Relaxed structures from a DFT study of these cases, among others:
- HfCl4 adsorbed on a full inhibitor layer of aniline (bound by aniline + OH* → C6H6N* + H2O; 3.6 per nm²) on wurtzite CoO(0001) with 5.7 bridging OH per nm² (a model of cobalt's native oxide)
- the reaction HfCl4 → HfCl3* + Cl* at a full inhibitor layer of aniline (bound by aniline + OH* → C6H6N* + H2O; 3.6 per nm²) on wurtzite CoO(0001) with 5.7 bridging OH per nm² (a model of cobalt's native oxide)
- the reaction O-H* + HfCl4 → O-HfCl3* + HCl at a full inhibitor layer of aniline (bound by aniline + OH* → C6H6N* + H2O; 3.6 per nm²) on wurtzite CoO(0001) with 5.7 bridging OH per nm² (a model of cobalt's native oxide)
- the reaction HfCl4 → HfCl4* (between the inhibitors) at a full inhibitor layer of aniline (bound by aniline + OH* → C6H6N* + H2O; 3.6 per nm²) on wurtzite CoO(0001) with 5.7 bridging OH per nm² (a model of cobalt's native oxide)
- the reaction [C6H5N]H* + HfCl4 → [C6H5N]HfCl3* + HCl at a full inhibitor layer of aniline (bound by aniline + OH* → C6H6N* + H2O; 3.6 per nm²) on wurtzite CoO(0001) with 5.7 bridging OH per nm² (a model of cobalt's native oxide)
- HfCl4 adsorbed on a full inhibitor layer of aniline (bound by aniline + OH* → C6H6N* + H2O; 3.6 per nm²), less one molecule per cell, on wurtzite CoO(0001) with 5.7 bridging OH per nm² (a model of cobalt's native oxide)
- the reaction HfCl4 → HfCl3* + Cl* at a full inhibitor layer of aniline (bound by aniline + OH* → C6H6N* + H2O; 3.6 per nm²), less one molecule per cell, on wurtzite CoO(0001) with 5.7 bridging OH per nm² (a model of cobalt's native oxide)
- the reaction O-H* + HfCl4 → O-HfCl3* + HCl at a full inhibitor layer of aniline (bound by aniline + OH* → C6H6N* + H2O; 3.6 per nm²), less one molecule per cell, on wurtzite CoO(0001) with 5.7 bridging OH per nm² (a model of cobalt's native oxide)

They can include metastable forms and reference structures, such as a clean host or a free molecule. Learned potentials proposed many of the starting structures, and made any amorphous part.

A slab (C30Cl4Co48H41HfN5O51), relaxed in r2SCAN+rVV10 with the first 40 atoms held:
180
Lattice="12.7368 0 0 -6.3684 11.0304 0 0 0 30" pbc="T T F"
H 1.754 0.906 6
H 8.122 0.905 6.001
H 0.161 3.662 6
H 6.529 3.664 6.001
H -1.429 6.42 6.001
H 4.937 6.42 6
H -3.023 9.176 6.001
H 3.343 9.177 6.001
O 1.616 0.841 6.953
O 7.983 0.842 6.953
O 4.662 0.851 7.036
O 11.029 0.853 7.035
O 0.023 3.599 6.952
O 3.07 3.609 7.035
O 6.391 3.6 6.953
O 9.437 3.61 7.036
O -1.568 6.356 6.953
O 1.477 6.366 7.035
O 4.799 6.357 6.953
O 7.845 6.368 7.035
O -3.161 9.113 6.953
O -0.115 9.124 7.035
O 3.206 9.114 6.953
O 6.253 9.125 7.036
Co -0.131 1.685 7.573
Co 6.237 1.686 7.574
Co -1.722 4.443 7.574
Co 4.645 4.444 7.575
Co -3.314 7.199 7.574
Co 3.053 7.201 7.575
Co -4.906 9.958 7.574
Co 1.461 9.959 7.574
Co 3.227 1.888 7.74
Co 9.595 1.89 7.74
Co 1.635 4.645 7.739
Co 8.002 4.647 7.74
Co 0.044 7.403 7.741
Co 6.411 7.405 7.74
Co -1.549 10.16 7.74
Co 4.818 10.162 7.739
O -0.103 1.857 9.534
O 6.335 1.853 9.536
O -1.682 4.557 9.542
O 4.707 4.579 9.544
O -3.211 7.379 9.509
O 3.243 7.358 9.5
O 1.555 9.994 9.537
O -4.835 10.15 9.519
O 3.203 1.794 9.696
O 9.457 1.838 9.675
O 1.547 4.532 9.674
O 7.893 4.642 9.701
O -0.042 7.325 9.667
O 6.416 7.42 9.681
O -1.549 10.115 9.683
O 4.785 10.134 9.708
Co 1.623 6.434 10.127
Co -3.223 9.23 10.122
Co 7.869 0.818 10.153
Co 1.503 0.955 10.159
Co -1.675 6.406 10.191
Co 4.822 6.433 10.165
Co 3.176 9.165 10.235
Co 11.063 0.959 10.338
Co 3.153 3.643 10.334
Co -0.098 3.666 10.254
Co 6.295 3.672 10.251
Co 9.467 3.683 10.343
Co 4.811 0.906 10.394
Co 7.987 6.499 10.382
Co -0.019 9.149 10.407
Co 6.384 9.24 10.408
O 1.77 6.482 12.034
O -3.244 9.272 12.029
O 7.92 0.51 12.061
O 1.446 1.023 12.102
O -1.644 6.328 12.123
O 5.058 6.387 12.09
O 6.308 3.627 12.222
O -0.053 3.713 12.223
O 3.332 9.043 12.185
O 4.895 0.882 12.348
O 10.962 1.039 12.301
O 3.046 3.566 12.312
O 9.328 3.618 12.304
O 8.068 6.607 12.319
O -0.122 8.993 12.364
O 6.39 9.255 12.389
Co -1.744 4.496 12.709
Co 4.709 4.559 12.702
Co 3.423 7.195 12.735
Co 6.562 1.761 12.785
Co -0.096 1.888 12.846
Co 0.058 7.073 12.8
Co -3.048 7.547 12.833
Co 1.621 9.763 12.773
Co -4.737 10.238 12.777
Co 3.156 1.705 12.852
Co 9.241 1.71 12.928
Co 1.514 4.727 12.912
Co 4.746 10.208 12.917
Co 7.802 4.722 12.966
Co 6.431 7.395 13.111
Co -1.717 10.01 13.162
O 3.019 0.044 14.041
N 7.852 1.972 14.344
H -2.208 5.426 14.314
N 0.489 5.892 14.377
N -2.045 8.308 14.424
Cl 3.64 5.541 14.506
H -1.113 7.9 14.51
H 7.911 2.926 14.705
N 7.479 5.518 14.695
H 1.862 3.402 14.756
H 8.133 6.295 14.8
O 4.613 10.339 14.809
H 5.478 0.887 14.888
N -0.234 1.715 14.876
H 1.293 6.293 14.859
Cl 1.883 8.865 14.919
H 2.866 0.09 14.993
H 11.955 0.849 15.038
C -1.625 4.86 15.06
O 5.671 7.801 15.054
H -0.848 2.484 15.157
H -4.53 9.009 15.219
C -0.298 5.254 15.33
H 5.806 3.531 15.353
H 5.794 6.917 15.441
C 7.533 1.146 15.469
C 6.24 0.641 15.627
C 1.921 2.685 15.571
C 0.916 1.741 15.746
C -2.539 8.351 15.737
H 9.365 3.839 15.767
C -2.348 4.102 15.986
C 7.204 5.043 15.978
C -3.848 8.756 16.028
Hf 4.225 8.895 15.976
C 6.321 3.978 16.199
H 9.476 1.288 16.366
H 3.682 3.582 16.392
C 8.467 0.906 16.478
C 2.944 2.798 16.503
C 0.224 4.945 16.597
H -0.69 7.674 16.609
C 0.978 0.866 16.816
H 1.224 5.286 16.845
C -1.713 7.975 16.811
C -0.486 10.951 16.76
H 8.576 6.381 16.944
H -1.502 10.592 16.87
H 0.191 0.139 16.951
C 7.855 5.59 17.098
C -1.786 3.741 17.199
Cl 3.197 7.09 17.332
C -4.297 8.803 17.342
C 6.147 3.46 17.474
C -0.507 4.205 17.51
H 7.417 9.094 17.543
C 8.106 0.195 17.617
C 2.977 1.948 17.603
H 5.524 2.587 17.599
C 2.004 0.972 17.747
C 0.448 10.723 17.76
H 10.38 3.157 17.911
Cl 4.939 9.87 18.029
C -2.171 8.018 18.117
H 8.84 0.03 18.396
H 3.748 2.056 18.355
C 7.639 5.097 18.372
C -3.466 8.446 18.396
H -0.066 3.975 18.473
H 2.027 0.296 18.592
C 6.79 4.015 18.572
H 0.174 10.162 18.645
H -1.507 7.717 18.92
H 8.167 5.546 19.206
H -3.834 8.474 19.414
H 6.641 3.601 19.561

A slab (C30Cl3Co48H40HfN5O51), relaxed in r2SCAN+rVV10 with the first 40 atoms held:
178
Lattice="12.7368 0 0 -6.3684 11.0304 0 0 0 30" pbc="T T F"
H 1.754 0.906 6
H 8.122 0.905 6.001
H 0.161 3.662 6
H 6.529 3.664 6.001
H -1.429 6.42 6.001
H 4.937 6.42 6
H -3.023 9.176 6.001
H 3.343 9.177 6.001
O 1.616 0.841 6.953
O 7.983 0.842 6.953
O 4.662 0.851 7.036
O 11.029 0.853 7.035
O 0.023 3.599 6.952
O 3.07 3.609 7.035
O 6.391 3.6 6.953
O 9.437 3.61 7.036
O -1.568 6.356 6.953
O 1.477 6.366 7.035
O 4.799 6.357 6.953
O 7.845 6.368 7.035
O -3.161 9.113 6.953
O -0.115 9.124 7.035
O 3.206 9.114 6.953
O 6.253 9.125 7.036
Co -0.131 1.685 7.573
Co 6.237 1.686 7.574
Co -1.722 4.443 7.574
Co 4.645 4.444 7.575
Co -3.314 7.199 7.574
Co 3.053 7.201 7.575
Co -4.906 9.958 7.574
Co 1.461 9.959 7.574
Co 3.227 1.888 7.74
Co 9.595 1.89 7.74
Co 1.635 4.645 7.739
Co 8.002 4.647 7.74
Co 0.044 7.403 7.741
Co 6.411 7.405 7.74
Co -1.549 10.16 7.74
Co 4.818 10.162 7.739
O -0.137 1.836 9.538
O 6.353 1.856 9.52
O -1.683 4.555 9.547
O -3.12 7.431 9.478
O 3.248 7.381 9.506
O 1.56 10.021 9.534
O -4.836 10.154 9.513
O 4.682 4.59 9.563
O 3.187 1.825 9.703
O 9.496 1.84 9.694
O 1.528 4.519 9.685
O 7.94 4.614 9.679
O -0.005 7.332 9.664
O 6.37 7.374 9.691
O 4.796 10.133 9.714
O -1.531 10.151 9.677
Co 1.649 6.426 10.129
Co -3.203 9.273 10.113
Co 7.894 0.84 10.16
Co 1.48 0.965 10.154
Co 6.305 3.686 10.176
Co -1.627 6.4 10.195
Co 8.046 6.502 10.186
Co 3.17 9.187 10.249
Co -0.12 3.638 10.273
Co 4.767 6.424 10.256
Co 4.811 0.944 10.375
Co 11.069 0.941 10.423
Co 3.131 3.66 10.38
Co 9.498 3.67 10.398
Co -0.008 9.163 10.39
Co 6.393 9.22 10.374
O 1.796 6.47 12.037
O -3.263 9.343 12.011
O 7.892 0.596 12.077
O 1.435 1.084 12.081
O 6.357 3.72 12.125
O -1.577 6.327 12.118
O 8.252 6.612 12.1
O -0.105 3.633 12.235
O 4.906 6.412 12.226
O 3.261 9.152 12.2
O 4.903 0.976 12.324
O -0.186 9.015 12.326
O 10.914 0.954 12.396
O 9.334 3.644 12.37
O 3.047 3.663 12.415
O 6.443 9.18 12.364
Co 4.735 4.567 12.723
Co -2.946 7.613 12.747
Co 3.144 1.748 12.792
Co 6.572 1.861 12.76
Co -1.724 4.513 12.813
Co 1.422 4.721 12.837
Co 7.847 4.842 12.829
Co 0.09 7.119 12.819
Co 1.517 9.834 12.823
Co -4.759 10.299 12.785
Co 3.31 7.337 12.862
Co 6.574 7.268 12.861
Co 4.798 10.131 12.905
Co 9.22 1.714 12.996
Co -0.081 1.858 13.041
Co -1.743 10.093 13.136
O 3.024 0.132 14.003
H 5.609 3.721 14.289
N 0.528 5.849 14.324
N 7.801 2.22 14.383
N 7.122 5.931 14.396
H -2.172 5.96 14.372
N -2.071 8.402 14.395
H 8.075 3.185 14.566
H -1.127 8.047 14.564
O 1.578 9.275 14.64
H 6.294 0.022 14.679
N -0.396 1.365 14.83
H 1.371 6.138 14.825
O 3.182 6.974 14.811
H 7.821 6.503 14.873
H 2.866 0.199 14.956
H 11.383 1.062 14.989
C 5.294 4.458 15.037
C -1.732 5.177 14.99
H -4.626 9.118 14.953
H 3.79 6.303 15.143
Cl 5.025 9.318 15.11
H 2.078 2.184 15.232
C -0.336 5.199 15.208
C 6.157 5.534 15.319
C 6.378 0.622 15.583
C 7.194 1.756 15.577
H 3.684 3.219 15.69
H 9.089 4.592 15.732
C -2.704 8.404 15.651
C -4.033 8.817 15.816
C 4.292 4.08 15.932
C -2.578 4.517 15.893
C 0.303 1.277 16.005
Hf 2.705 8.674 15.96
C 1.635 1.714 16.108
C 0.156 4.553 16.348
H 1.221 4.571 16.536
C 5.984 6.194 16.548
C 5.715 0.216 16.73
H -0.976 7.648 16.691
H -1.27 10.356 16.705
C 7.308 2.476 16.772
H 7.907 3.377 16.796
H 6.647 7.012 16.799
C -2.002 7.987 16.793
C -2.071 3.866 16.997
H 11.405 0.464 17.142
C 4.11 4.764 17.12
C -4.604 8.886 17.081
C -0.296 0.776 17.177
C -0.694 3.921 17.232
H 7.122 9.265 17.177
C 2.338 1.62 17.302
H 3.372 1.942 17.35
C 4.98 5.814 17.425
Cl 1.548 7.275 17.52
Cl 2.883 10.458 17.55
H 10.014 3.345 17.688
H 3.327 4.479 17.81
C 5.846 0.937 17.911
C 6.645 2.072 17.921
C -2.587 8.03 18.048
H -0.278 3.443 18.111
C -3.889 8.496 18.206
C 0.402 0.701 18.369
C 1.732 1.109 18.445
H 4.866 6.348 18.362
H 5.33 0.612 18.806
H 6.757 2.655 18.828
H -2.01 7.708 18.907
H -0.103 0.315 19.249
H -4.34 8.56 19.189
H 2.288 1.029 19.372

A slab (C30Cl3Co48H40HfN5O51), relaxed in r2SCAN+rVV10 with the first 40 atoms held:
178
Lattice="12.7368 0 0 -6.3684 11.0304 0 0 0 30" pbc="T T F"
H 1.754 0.906 6
H 8.122 0.905 6.001
H 0.161 3.662 6
H 6.529 3.664 6.001
H -1.429 6.42 6.001
H 4.937 6.42 6
H -3.023 9.176 6.001
H 3.343 9.177 6.001
O 1.616 0.841 6.953
O 7.983 0.842 6.953
O 4.662 0.851 7.036
O 11.029 0.853 7.035
O 0.023 3.599 6.952
O 3.07 3.609 7.035
O 6.391 3.6 6.953
O 9.437 3.61 7.036
O -1.568 6.356 6.953
O 1.477 6.366 7.035
O 4.799 6.357 6.953
O 7.845 6.368 7.035
O -3.161 9.113 6.953
O -0.115 9.124 7.035
O 3.206 9.114 6.953
O 6.253 9.125 7.036
Co -0.131 1.685 7.573
Co 6.237 1.686 7.574
Co -1.722 4.443 7.574
Co 4.645 4.444 7.575
Co -3.314 7.199 7.574
Co 3.053 7.201 7.575
Co -4.906 9.958 7.574
Co 1.461 9.959 7.574
Co 3.227 1.888 7.74
Co 9.595 1.89 7.74
Co 1.635 4.645 7.739
Co 8.002 4.647 7.74
Co 0.044 7.403 7.741
Co 6.411 7.405 7.74
Co -1.549 10.16 7.74
Co 4.818 10.162 7.739
O 6.372 1.914 9.487
O 4.729 4.563 9.521
O -3.163 7.32 9.542
O 3.144 7.307 9.504
O -4.799 10.131 9.517
O 1.529 10.066 9.502
O -0.091 1.844 9.556
O -1.636 4.591 9.579
O 3.164 1.795 9.674
O 9.587 1.858 9.675
O 1.544 4.552 9.723
O 7.969 4.636 9.687
O -0.034 7.327 9.711
O 6.354 7.402 9.688
O -1.595 10.103 9.675
O 4.768 10.162 9.685
Co 7.942 0.911 10.046
Co 4.739 6.411 10.149
Co 3.155 9.166 10.107
Co 1.492 0.924 10.193
Co 4.834 0.946 10.228
Co 6.342 3.716 10.22
Co -3.235 9.17 10.175
Co -0.101 3.634 10.305
Co 3.183 3.638 10.288
Co 1.584 6.438 10.317
Co 7.97 6.489 10.322
Co 6.366 9.267 10.345
Co 9.524 3.677 10.389
Co -1.633 6.396 10.359
Co -0.014 9.18 10.356
Co 11.113 0.945 10.476
O 7.941 0.77 11.931
O 3.152 9.001 11.996
O 1.518 0.992 12.132
O 4.765 6.288 12.071
O -3.217 9.131 12.099
O 4.96 1.023 12.162
O 6.406 3.73 12.151
O -0.078 3.574 12.335
O 3.169 3.557 12.289
O 9.392 3.59 12.336
O -1.545 6.346 12.35
O 1.622 6.37 12.301
O 7.889 6.583 12.279
O -0.091 9.179 12.319
O 6.393 9.371 12.295
O 11.057 0.932 12.425
Co 1.55 4.516 12.622
Co 1.627 10.014 12.626
Co 6.599 1.884 12.748
Co 6.213 7.454 12.743
Co 3.227 1.685 12.754
Co -1.715 4.485 12.833
Co 4.803 4.545 12.824
Co -1.684 10.179 12.76
Co 7.915 4.755 12.949
Co 3.259 7.291 12.86
Co -4.697 10.214 12.877
Co -3.169 7.399 12.966
Co 4.621 10.039 13.035
Co -0.019 1.717 13.086
Co 0.055 7.309 13.063
Co 9.268 1.648 13.153
O 3.267 0.029 13.953
O 4.707 8.141 13.995
O 2.919 10.704 13.987
N 7.674 2.093 14.435
H 7.467 8.524 14.353
H -0.063 10.828 14.533
H 5.53 3.226 14.625
H 7.839 3.067 14.703
N -2.868 7.586 14.845
N 0.655 7.896 14.792
H 1.057 8.83 14.808
H 3.33 0.081 14.914
H 3.137 3.803 14.879
C 5.241 4.243 14.884
N 7.533 5.038 14.861
H 4.77 7.938 14.937
H 2.841 10.66 14.947
N 0.21 1.38 15.009
Cl 10.486 3.646 15.231
C 3.893 4.531 15.158
C 6.277 5.133 15.341
H 8.159 5.693 15.325
H -1.996 7.282 15.264
C -4.972 8.616 15.397
C 6.479 0.25 15.509
H -0.692 5.759 15.514
C 7.206 1.446 15.585
H 0.59 3.881 15.815
C -3.703 8.126 15.773
C 1.222 1.811 15.893
C 3.533 5.661 15.879
H 2.497 5.919 16.039
H 5.898 9.474 15.973
C 0.553 7.418 16.069
C 1.199 3.15 16.346
C 5.885 6.09 16.31
C -0.227 6.28 16.347
C 6.857 9.111 16.319
H -4.31 10.9 16.305
Hf 11.588 1.821 16.375
C 4.55 6.367 16.535
H -0.972 9.753 16.542
C 2.078 0.916 16.576
C -0.409 10.674 16.643
H 6.655 6.649 16.826
Cl 3.897 10.94 16.843
C 7.39 2.015 16.856
H 7.927 2.955 16.937
H 1.812 8.91 16.989
H 4.282 7.157 17.232
C 1.18 8.047 17.169
C -3.387 8.205 17.154
C 1.958 3.562 17.444
H -2.421 7.842 17.492
C 2.862 1.348 17.629
C -0.452 5.855 17.648
C 7.171 9.15 17.671
H 1.867 4.579 17.798
H -1.085 4.994 17.827
C 6.174 0.206 17.897
C 6.886 1.396 17.991
H 3.506 0.636 18.129
C 2.797 2.668 18.079
C -4.305 8.694 18.069
H 6.464 9.541 18.392
C 0.965 7.605 18.463
Cl -0.906 2.35 18.671
C 0.133 6.515 18.723
H -0.575 10.747 18.786
H 3.391 2.985 18.926
H 7.056 1.852 18.96
H -4.033 8.721 19.119
H 1.449 8.125 19.283
H -0.042 6.178 19.737

A slab (C24Cl4Co48H36HfN4O52), relaxed in r2SCAN+rVV10 with the first 40 atoms held:
169
Lattice="12.7368 0 0 -6.3684 11.0304 0 0 0 27.5" pbc="T T F"
H 1.754 0.906 6
H 8.122 0.905 6.001
H 0.161 3.662 6
H 6.529 3.664 6.001
H -1.429 6.42 6.001
H 4.937 6.42 6
H -3.023 9.176 6.001
H 3.343 9.177 6.001
O 1.616 0.841 6.953
O 7.983 0.842 6.953
O 4.662 0.851 7.036
O 11.029 0.853 7.035
O 0.023 3.599 6.952
O 3.07 3.609 7.035
O 6.391 3.6 6.953
O 9.437 3.61 7.036
O -1.568 6.356 6.953
O 1.477 6.366 7.035
O 4.799 6.357 6.953
O 7.845 6.368 7.035
O -3.161 9.113 6.953
O -0.115 9.124 7.035
O 3.206 9.114 6.953
O 6.253 9.125 7.036
Co -0.131 1.685 7.573
Co 6.237 1.686 7.574
Co -1.722 4.443 7.574
Co 4.645 4.444 7.574
Co -3.314 7.199 7.574
Co 3.053 7.201 7.574
Co -4.906 9.958 7.574
Co 1.461 9.959 7.574
Co 3.227 1.888 7.74
Co 9.595 1.89 7.74
Co 1.635 4.645 7.739
Co 8.002 4.647 7.74
Co 0.044 7.403 7.741
Co 6.411 7.405 7.739
Co -1.549 10.16 7.74
Co 4.818 10.162 7.739
O -0.068 1.865 9.527
O 6.351 1.859 9.519
O -3.161 7.413 9.507
O 3.23 7.375 9.49
O -4.832 10.11 9.518
O 1.516 10.083 9.541
O -1.702 4.582 9.564
O 4.675 4.562 9.555
O 3.178 1.809 9.694
O 9.509 1.881 9.686
O 1.533 4.529 9.674
O 7.929 4.608 9.691
O -0.021 7.332 9.676
O 6.374 7.322 9.687
O -1.588 10.094 9.684
O 4.791 10.143 9.688
Co 1.636 6.424 10.143
Co 3.149 9.2 10.14
Co 1.507 0.913 10.163
Co 7.91 0.906 10.196
Co 6.297 3.68 10.211
Co -1.656 6.424 10.24
Co 4.747 6.401 10.222
Co -3.245 9.23 10.233
Co 4.809 0.911 10.327
Co 11.099 0.974 10.336
Co -0.117 3.674 10.251
Co 8.039 6.475 10.28
Co 6.376 9.182 10.328
Co 3.123 3.644 10.371
Co 9.482 3.689 10.441
Co -0.034 9.164 10.385
O 1.832 6.414 12.039
O 8.033 0.768 12.125
O 1.455 0.914 12.098
O 3.233 9.127 12.074
O -3.286 9.323 12.142
O -0.135 3.704 12.222
O 6.317 3.71 12.158
O -1.554 6.439 12.189
O 4.831 6.356 12.182
O 8.248 6.595 12.21
O 4.916 0.908 12.253
O 11.044 1.005 12.281
O 6.353 9.105 12.284
O 2.979 3.591 12.379
O 9.335 3.706 12.437
O -0.055 9.046 12.372
Co 1.615 9.964 12.589
Co 4.651 4.518 12.716
Co 4.772 10.135 12.744
Co 3.135 1.683 12.772
Co 6.517 1.835 12.795
Co -0.056 1.856 12.816
Co -1.744 4.634 12.75
Co 0.17 7.137 12.809
Co 6.483 7.218 12.807
Co 1.431 4.701 12.932
Co 7.787 4.816 12.924
Co 3.313 7.346 12.872
Co -2.975 7.616 12.942
Co -4.827 10.19 13.003
Co 9.379 1.79 13.221
Co -1.699 10.081 13.174
O 3.203 0.218 14.06
H 5.475 3.519 14.409
N 0.723 5.921 14.382
N 6.855 5.851 14.404
H 0.695 10.568 14.365
N 7.505 2.175 14.455
H -1.273 4.08 14.5
N -1.992 8.462 14.482
O 4.019 10.267 14.549
H 1.517 6.466 14.733
O 3.03 7.938 14.661
H -1.101 7.996 14.667
H 3.605 9.339 14.729
H 7.514 3.128 14.817
H 7.45 6.493 14.927
H 2.925 0.208 14.982
O 10.342 1.753 14.968
Cl 0.613 2 15.033
C 5.012 4.336 14.968
C 5.76 5.512 15.205
Cl 7.038 9.801 15.189
C -1.262 4.829 15.307
C -0.149 5.674 15.443
H 3.453 7.461 15.385
C 0.922 10.955 15.365
C 7.466 1.304 15.543
H 3.322 3.124 15.514
H 10.238 2.491 15.579
C 3.862 4.044 15.715
H -3.618 6.796 15.709
C -2.611 8.665 15.762
Hf 11.493 0.28 15.874
H 9.692 4.041 16.227
H 0.829 9.012 16.235
H -1.638 10.534 16.183
C 5.332 6.349 16.25
C -3.489 7.713 16.273
C -2.167 4.669 16.351
C 0.956 10.069 16.429
H 5.869 7.271 16.451
C -2.353 9.8 16.536
C 3.442 4.895 16.72
C 0.043 6.296 16.687
H 0.916 6.928 16.819
C 7.631 1.758 16.862
H 7.749 2.824 17.039
C 4.206 6.034 16.997
H 2.553 4.669 17.296
Cl 4.543 9.558 17.427
C -4.131 7.897 17.491
C -1.966 5.298 17.569
C -0.845 6.102 17.733
C 1.14 10.535 17.723
Cl 11.452 1.717 17.813
H 3.911 6.709 17.793
C -3 9.993 17.751
C 7.654 0.873 17.929
H 7.925 7.139 17.862
C -3.905 9.051 18.229
H -2.793 10.888 18.326
H -2.666 5.153 18.381
H 1.178 9.846 18.556
H -0.667 6.596 18.681
H 7.805 1.257 18.931
H -4.43 9.219 19.161

A slab (C24Cl4Co48H36HfN4O52), relaxed in r2SCAN+rVV10 with the first 40 atoms held:
169
Lattice="12.7368 0 0 -6.3684 11.0304 0 0 0 27.5" pbc="T T F"
H 1.754 0.906 6
H 8.122 0.905 6.001
H 0.161 3.662 6
H 6.529 3.664 6.001
H -1.429 6.42 6.001
H 4.937 6.42 6
H -3.023 9.176 6.001
H 3.343 9.177 6.001
O 1.616 0.841 6.953
O 7.983 0.842 6.953
O 4.662 0.851 7.036
O 11.029 0.853 7.035
O 0.023 3.599 6.952
O 3.07 3.609 7.035
O 6.391 3.6 6.953
O 9.437 3.61 7.036
O -1.568 6.356 6.953
O 1.477 6.366 7.035
O 4.799 6.357 6.953
O 7.845 6.368 7.035
O -3.161 9.113 6.953
O -0.115 9.124 7.035
O 3.206 9.114 6.953
O 6.253 9.125 7.036
Co -0.131 1.685 7.573
Co 6.237 1.686 7.574
Co -1.722 4.443 7.574
Co 4.645 4.444 7.574
Co -3.314 7.199 7.574
Co 3.053 7.201 7.574
Co -4.906 9.958 7.574
Co 1.461 9.959 7.574
Co 3.227 1.888 7.74
Co 9.595 1.89 7.74
Co 1.635 4.645 7.739
Co 8.002 4.647 7.74
Co 0.044 7.403 7.741
Co 6.411 7.405 7.739
Co -1.549 10.16 7.74
Co 4.818 10.162 7.739
O 6.367 1.838 9.534
O -0.046 1.887 9.52
O -1.718 4.569 9.538
O -3.162 7.405 9.508
O 3.216 7.364 9.491
O -4.818 10.117 9.515
O 1.504 10.069 9.533
O 4.678 4.57 9.57
O 3.199 1.823 9.702
O 9.467 1.844 9.686
O 1.553 4.543 9.68
O 7.901 4.589 9.691
O -0.017 7.332 9.681
O 6.353 7.318 9.693
O -1.582 10.098 9.688
O 4.832 10.174 9.67
Co 3.165 9.224 10.061
Co 1.527 0.923 10.155
Co -0.106 3.697 10.226
Co 6.276 3.652 10.24
Co -1.648 6.414 10.216
Co 1.632 6.431 10.187
Co -3.233 9.228 10.225
Co 7.897 0.855 10.276
Co 11.103 1.006 10.307
Co 4.726 6.404 10.256
Co 8.025 6.462 10.251
Co 6.389 9.187 10.317
Co 4.819 0.908 10.354
Co 3.13 3.652 10.401
Co 9.454 3.653 10.4
Co -0.031 9.165 10.413
O 3.361 9.178 11.953
O 1.473 0.937 12.089
O 1.799 6.413 12.095
O -3.286 9.317 12.135
O 8.02 0.624 12.195
O 11.084 1.088 12.241
O 6.27 3.684 12.195
O -0.137 3.776 12.204
O -1.551 6.368 12.181
O 4.756 6.396 12.238
O 8.244 6.569 12.179
O 4.926 0.916 12.285
O 6.382 9.117 12.281
O 2.97 3.613 12.416
O 9.262 3.611 12.426
O -0.093 9.032 12.38
Co -1.869 4.53 12.458
Co 1.664 9.805 12.747
Co 4.827 10.21 12.665
Co 3.152 1.699 12.79
Co 6.567 1.802 12.817
Co -0.025 1.924 12.773
Co 4.628 4.54 12.795
Co 6.476 7.224 12.753
Co 3.254 7.447 12.833
Co 7.749 4.798 12.911
Co 0.123 7.129 12.877
Co -2.967 7.59 12.886
Co 1.404 4.71 13.012
Co -4.816 10.21 12.993
Co -1.703 10.07 13.178
Co 9.398 1.63 13.337
O 3.178 0.201 14.063
O 2.403 8.607 14.225
N 6.81 5.86 14.338
O 3.945 10.736 14.388
N 7.616 2.093 14.487
N 0.711 5.988 14.466
N -2.045 8.43 14.477
H 5.699 3.416 14.624
H 3.404 9.944 14.625
H 0.324 10.625 14.552
H -1.565 4.647 14.669
H 1.587 6.428 14.747
H -1.163 7.966 14.708
H 7.781 3.049 14.799
H 7.351 6.539 14.874
H 2.895 0.2 14.983
O 10.457 2.084 15.049
Cl 0.706 2.184 14.958
C 5.096 4.237 15.003
H 1.93 8.42 15.043
C 5.654 5.534 15.059
Cl 6.908 9.939 15.177
H 10.698 2.963 15.366
H -3.632 6.596 15.475
C 0.634 11.007 15.526
C 7.473 1.293 15.624
H 3.514 2.931 15.649
C -1.237 5.072 15.62
C -0.053 5.813 15.633
C 3.911 3.94 15.695
C -2.781 8.527 15.707
C 4.995 6.503 15.838
Hf 11.522 0.558 15.872
H 5.402 7.509 15.9
C -3.626 7.488 16.093
H -1.998 10.436 16.307
C 3.277 4.904 16.455
C 3.846 6.181 16.536
H 0.132 9.186 16.536
C -2.678 9.631 16.559
C 0.521 10.194 16.644
H 9.833 4.314 16.735
C -1.987 4.894 16.772
C 0.317 6.416 16.842
C 7.798 1.764 16.906
H 1.216 7.022 16.88
H 8.154 2.784 17.015
H 2.368 4.667 16.992
H 3.392 6.949 17.154
Cl 4.161 9.844 17.207
C 8.363 7.548 17.261
H 7.716 6.72 17.532
C -3.426 9.698 17.73
Cl -0.848 1.755 17.902
C 0.852 10.675 17.904
C 7.67 0.955 18.024
C -1.589 5.466 17.973
C -0.439 6.242 17.994
C -4.287 8.665 18.081
H -3.338 10.571 18.367
H 0.763 10.04 18.776
H -2.175 5.321 18.87
H -0.121 6.718 18.915
H 7.937 1.35 18.997
H -4.882 8.731 18.984
